Relaxed structures: SiSe2

In SiSe2, one Se atom in 32 (site 3 of 4) was replaced by S, Cl or Te. All runs used one cell of 48 atoms, in which the atoms and the lattice relaxed.

S substituting for Se (site 3 of 4) in SiSe2 (P21/c), 1 in 32, relaxed in r2SCAN+D3(BJ) (our DFT code):
48
Lattice="-5.2451 0.005 -5.9996 7.3661 -0.0007 -6.1094 0.0077 -16.9831 0.007" pbc="T T T"
Si 2.778 -15.866 -11.326
Se 1.878 -13.895 -10.596
Se 1.907 -9.316 -10.594
Se 1.817 -0.815 -10.585
Se 1.833 -5.421 -10.54
Si 4.029 -13.636 -9.892
Si 0.947 -7.4 -9.818
Si 2.242 -9.589 -8.355
Si 5.457 -3.302 -8.251
Si -0.863 -3.309 -8.197
S 4.398 -13.612 -7.772
Se -1.828 -13.723 -7.67
Se 1.368 -16.159 -7.558
Se 1.355 -11.566 -7.63
Se -1.912 -9.83 -7.58
Se 4.398 -9.822 -7.643
Se 1.28 -7.675 -7.577
Se 4.58 -1.311 -7.556
Se 4.512 -5.224 -7.475
Se 1.295 -3.069 -7.507
Se -1.744 -1.318 -7.505
Se -1.802 -5.231 -7.415
Si 3.524 -11.824 -6.981
Si -2.79 -11.817 -6.874
Si 0.407 -1.092 -6.784
Si 6.731 -1.08 -6.828
Si 1.71 -15.887 -5.322
Si -1.386 -5.186 -5.17
Si 4.918 -5.182 -5.229
Se 3.959 -11.777 -4.74
Se 3.874 -15.66 -4.641
Se 0.839 -13.91 -4.582
Se -2.384 -11.745 -4.626
Se -2.447 -15.623 -4.46
Se 0.846 -9.331 -4.531
Se -2.266 -7.179 -4.484
Se 4.04 -7.177 -4.543
Se 0.775 -5.434 -4.485
Se 0.737 -0.814 -4.544
Se -2.324 -3.262 -4.388
Se 3.971 -3.265 -4.443
Si 3.006 -13.677 -3.921
Si -0.114 -7.411 -3.762
Si 1.178 -9.608 -2.292
Se 0.291 -11.585 -1.556
Se 0.331 -16.135 -1.462
Se 0.22 -7.687 -1.522
Se 0.249 -3.056 -1.455

S substituting for Se (site 3 of 4) in SiSe2 (P21/c), 1 in 32, relaxed in rVV10 (our DFT code):
48
Lattice="-5.1944 0.0072 -6.0281 7.3507 0.0045 -6.1873 0.0036 -17.1459 0.0166" pbc="T T T"
Si 2.827 -16.009 -11.4
Se 1.937 -9.418 -10.689
Se 1.858 -5.45 -10.667
Se 1.852 -0.837 -10.67
Se 1.908 -14.006 -10.643
Si 4.094 -13.753 -9.907
Si 0.957 -7.461 -9.915
Si 2.279 -9.676 -8.407
Si 5.407 -3.329 -8.408
Si -0.88 -3.344 -8.333
S 4.455 -13.759 -7.759
Se 1.379 -11.689 -7.654
Se 4.47 -9.906 -7.668
Se 4.515 -1.309 -7.677
Se 1.38 -16.289 -7.622
Se -1.734 -13.896 -7.623
Se -1.807 -9.925 -7.583
Se 1.297 -7.723 -7.632
Se -1.822 -5.317 -7.561
Se 4.458 -5.304 -7.647
Se 1.314 -3.111 -7.61
Se -1.778 -1.325 -7.608
Si 3.581 -11.937 -6.971
Si 0.408 -1.102 -6.858
Si 6.703 -1.085 -6.926
Si -2.7 -11.939 -6.837
Si 4.86 -5.223 -5.362
Si 1.734 -16.032 -5.344
Si -1.41 -5.228 -5.277
Se 4.01 -11.852 -4.691
Se 3.936 -15.816 -4.642
Se 0.847 -14.023 -4.573
Se -2.297 -11.814 -4.551
Se 0.86 -9.439 -4.575
Se -2.305 -7.249 -4.553
Se 3.965 -7.244 -4.638
Se 0.783 -5.466 -4.556
Se 3.909 -3.255 -4.589
Se 0.746 -0.838 -4.577
Se -2.354 -3.253 -4.506
Se -2.347 -15.774 -4.428
Si 3.052 -13.806 -3.885
Si -0.118 -7.478 -3.805
Si 1.197 -9.703 -2.293
Se 0.337 -16.267 -1.471
Se 0.299 -11.713 -1.529
Se 0.224 -7.74 -1.523
Se 0.251 -3.1 -1.502

S substituting for Se (site 3 of 4) in SiSe2 (P21/c), 1 in 32, relaxed in HSE06+D3 (VASP):
48
Lattice="-5.3719 0.01 -5.9805 7.7033 0.0131 -6.2291 -0.0038 -17.0665 0.0312" pbc="T T T"
Si 2.984 -15.925 -11.417
Se 2.09 -13.945 -10.719
Se 2.078 -9.305 -10.667
Se 2.01 -0.765 -10.676
Se 1.968 -5.424 -10.563
Si 4.239 -13.671 -10.026
Si 1.097 -7.414 -9.867
Si 2.398 -9.627 -8.438
Si 5.785 -3.313 -8.318
Si -0.775 -3.33 -8.195
S 4.591 -13.631 -7.906
Se -1.862 -13.748 -7.724
Se 1.528 -11.617 -7.739
Se 4.55 -9.875 -7.74
Se 1.469 -16.27 -7.582
Se -1.992 -9.884 -7.599
Se 1.416 -7.739 -7.638
Se 4.92 -1.317 -7.642
Se 4.798 -5.204 -7.525
Se 1.38 -3.08 -7.514
Se -1.652 -1.338 -7.522
Se -1.752 -5.222 -7.395
Si 3.687 -11.878 -7.088
Si -2.861 -11.874 -6.907
Si 7.07 -1.077 -6.927
Si 0.498 -1.097 -6.817
Si 1.806 -15.95 -5.359
Si 5.189 -5.187 -5.273
Si -1.347 -5.194 -5.145
Se 4.106 -11.859 -4.839
Se 3.967 -15.716 -4.69
Se 0.947 -13.961 -4.651
Se -2.469 -11.822 -4.652
Se 4.321 -7.182 -4.598
Se 0.822 -0.769 -4.592
Se 0.91 -9.331 -4.549
Se -2.218 -7.186 -4.466
Se 0.805 -5.45 -4.462
Se 4.204 -3.306 -4.464
Se -2.581 -15.68 -4.446
Se -2.319 -3.302 -4.339
Si 3.111 -13.725 -3.997
Si -0.069 -7.435 -3.76
Si 1.228 -9.655 -2.319
Se 0.356 -11.642 -1.611
Se 0.249 -7.759 -1.53
Se 0.35 -16.258 -1.442
Se 0.239 -3.076 -1.406

Cl substituting for Se (site 3 of 4) in SiSe2 (P21/c), 1 in 32, spin-polarized, relaxed in r2SCAN+D3(BJ) (our DFT code):
48
Lattice="-5.1914 -0.0255 -5.9919 7.5388 -0.1004 -6.316 0.0959 -16.938 -0.1541" pbc="T T T"
Se 2.364 -14.124 -11.012
Se 1.976 -1.015 -10.892
Se 2.079 -9.359 -10.753
Se 2.008 -5.482 -10.765
Si 1.11 -7.441 -9.995
Si 5.604 -3.45 -8.554
Si 2.389 -9.606 -8.508
Cl 4.94 -14.111 -8.423
Si -0.692 -3.355 -8.367
Se 1.655 -16.131 -7.854
Se 4.718 -1.464 -7.853
Se -1.722 -13.755 -7.808
Se 4.551 -9.787 -7.799
Se 1.415 -7.681 -7.751
Se 1.476 -11.524 -7.688
Se 4.626 -5.326 -7.699
Se 1.47 -3.116 -7.678
Se -1.541 -1.355 -7.652
Se -1.807 -9.808 -7.57
Se -1.678 -5.244 -7.546
Si -2.642 -11.844 -6.962
Si 3.638 -11.693 -6.888
Si 0.617 -1.127 -6.931
Si 1.978 -15.839 -5.611
Si -4.405 -16.008 -5.533
Si 5.033 -5.22 -5.443
Si -1.31 -5.178 -5.283
Se -2.203 -15.887 -4.946
Se 4.127 -15.468 -4.931
Se 1.005 -13.921 -4.831
Se -2.136 -11.909 -4.732
Se 4.139 -7.185 -4.701
Se 0.992 -0.865 -4.692
Se 4.011 -11.571 -4.624
Se 0.924 -9.303 -4.566
Se -2.204 -7.149 -4.553
Se 0.847 -5.416 -4.581
Se 4.095 -3.297 -4.637
Se -2.301 -3.277 -4.498
Si -2.986 -13.921 -4.124
Si 3.134 -13.586 -4.069
Si -0.051 -7.382 -3.824
Si 1.234 -9.566 -2.32
Se 0.431 -16.208 -1.772
Se 0.366 -11.559 -1.588
Se 0.257 -7.641 -1.577
Se 0.232 -3.125 -1.56
Si -0.665 -1.157 -0.829

Cl substituting for Se (site 3 of 4) in SiSe2 (P21/c), 1 in 32, spin-polarized, relaxed in rVV10 (our DFT code):
48
Lattice="-5.1457 -0.0284 -6.0351 7.4595 -0.0845 -6.3505 0.0691 -17.0976 -0.1405" pbc="T T T"
Se 2.262 -14.215 -11.018
Se 1.983 -5.517 -10.86
Se 1.916 -1.015 -10.946
Se 2.052 -9.463 -10.835
Si 1.067 -7.506 -10.07
Si 5.497 -3.47 -8.67
Si 2.379 -9.706 -8.547
Si -0.744 -3.382 -8.482
Cl 4.837 -14.255 -8.353
Se 1.601 -16.264 -7.897
Se 4.591 -1.456 -7.945
Se -1.68 -13.924 -7.771
Se 4.574 -9.828 -7.818
Se 1.374 -7.747 -7.787
Se 4.527 -5.404 -7.828
Se 1.452 -3.156 -7.757
Se 1.472 -11.656 -7.701
Se -1.725 -5.33 -7.683
Se -1.616 -1.355 -7.737
Se -1.746 -9.909 -7.567
Si 0.577 -1.14 -6.987
Si -2.608 -11.968 -6.923
Si 3.689 -11.795 -6.9
Si 1.954 -15.978 -5.617
Si -4.397 -16.143 -5.529
Si 4.933 -5.253 -5.537
Si -1.35 -5.229 -5.387
Se -2.165 -16.027 -4.894
Se 4.14 -15.62 -4.906
Se 0.981 -14.017 -4.826
Se 4.02 -7.246 -4.769
Se 0.84 -5.465 -4.652
Se 3.994 -3.277 -4.743
Se 0.968 -0.878 -4.709
Se -2.104 -11.981 -4.645
Se 4.056 -11.652 -4.579
Se 0.899 -9.421 -4.594
Se -2.264 -7.224 -4.621
Se -2.332 -3.274 -4.612
Si -2.977 -14.035 -4.059
Si 3.145 -13.698 -4.027
Si -0.08 -7.451 -3.858
Si 1.215 -9.656 -2.302
Se 0.404 -16.324 -1.769
Se 0.245 -7.68 -1.566
Se 0.236 -3.153 -1.612
Se 0.32 -11.667 -1.529
Si -0.683 -1.159 -0.853

Te substituting for Se (site 3 of 4) in SiSe2 (P21/c), 1 in 32, relaxed in r2SCAN+D3(BJ) (our DFT code):
48
Lattice="-5.2494 -0.0062 -6.0586 7.4076 -0.0107 -6.1995 0.0058 -17.008 -0.0222" pbc="T T T"
Se 1.952 -13.977 -10.878
Se 1.831 -0.843 -10.787
Se 1.942 -9.333 -10.694
Se 1.862 -5.443 -10.68
Si 0.972 -7.412 -9.933
Si 2.259 -9.594 -8.447
Si 5.476 -3.349 -8.377
Si -0.831 -3.334 -8.299
Te 4.59 -13.904 -7.771
Se -1.87 -13.719 -7.767
Se 1.374 -11.564 -7.707
Se -1.898 -9.791 -7.665
Se 4.407 -9.823 -7.708
Se 1.295 -7.667 -7.69
Se 4.6 -1.357 -7.676
Se 1.428 -16.2 -7.643
Se 4.523 -5.249 -7.553
Se 1.331 -3.083 -7.617
Se -1.714 -1.349 -7.592
Se -1.789 -5.239 -7.489
Si -2.786 -11.784 -6.983
Si 3.523 -11.8 -6.97
Si 0.442 -1.114 -6.871
Si -4.583 -15.946 -5.408
Si 1.73 -15.933 -5.393
Si 4.948 -5.194 -5.302
Si -1.385 -5.179 -5.236
Se -2.416 -15.729 -4.737
Se 0.821 -13.956 -4.683
Se -2.364 -11.781 -4.738
Se 3.899 -11.749 -4.71
Se 3.863 -15.693 -4.598
Se 0.869 -9.301 -4.578
Se 4.062 -7.177 -4.59
Se 0.778 -5.416 -4.555
Se 0.767 -0.857 -4.625
Se -2.264 -7.165 -4.526
Se 4.007 -3.28 -4.493
Se -2.344 -3.272 -4.428
Si -3.286 -13.735 -4.013
Si 2.967 -13.686 -3.953
Si -0.106 -7.387 -3.81
Si 1.197 -9.559 -2.335
Se 0.345 -16.246 -1.585
Se 0.303 -11.531 -1.611
Se 0.218 -7.647 -1.567
Se 0.231 -3.109 -1.49
Si -0.648 -1.131 -0.766

Te substituting for Se (site 3 of 4) in SiSe2 (P21/c), 1 in 32, relaxed in rVV10 (our DFT code):
48
Lattice="-5.1979 -0.0028 -6.093 7.38 -0.0123 -6.2737 0.0124 -17.1575 -0.0186" pbc="T T T"
Se 1.972 -14.084 -10.925
Se 1.849 -0.871 -10.869
Se 1.965 -9.437 -10.793
Se 1.887 -5.475 -10.814
Si 0.984 -7.474 -10.036
Si 2.295 -9.686 -8.506
Si 5.424 -3.389 -8.535
Si -0.845 -3.367 -8.44
Te 4.643 -14.067 -7.755
Se 1.319 -7.717 -7.752
Se 4.531 -1.371 -7.8
Se 1.458 -16.325 -7.712
Se -1.775 -13.87 -7.729
Se 1.385 -11.683 -7.735
Se -1.799 -9.866 -7.674
Se 4.477 -9.909 -7.741
Se 4.465 -5.341 -7.724
Se 1.35 -3.127 -7.722
Se -1.743 -1.356 -7.696
Se -1.807 -5.324 -7.643
Si -2.698 -11.886 -6.957
Si 3.569 -11.909 -6.966
Si 0.446 -1.127 -6.945
Si -4.518 -16.081 -5.414
Si 1.764 -16.069 -5.419
Si -1.404 -5.218 -5.353
Si 4.89 -5.233 -5.435
Se -2.318 -15.867 -4.717
Se 0.839 -14.061 -4.685
Se -2.277 -11.843 -4.673
Se 3.948 -11.806 -4.671
Se 3.991 -7.243 -4.688
Se 0.779 -0.883 -4.657
Se 3.926 -15.826 -4.591
Se 0.873 -9.402 -4.624
Se -2.303 -7.228 -4.606
Se 0.792 -5.448 -4.635
Se 3.942 -3.268 -4.637
Se -2.363 -3.263 -4.55
Si -3.203 -13.845 -3.957
Si 3.014 -13.79 -3.917
Si -0.113 -7.447 -3.86
Si 1.212 -9.644 -2.339
Se 0.355 -16.369 -1.602
Se 0.307 -11.646 -1.581
Se 0.218 -7.692 -1.574
Se 0.241 -3.152 -1.539
Si -0.658 -1.146 -0.784
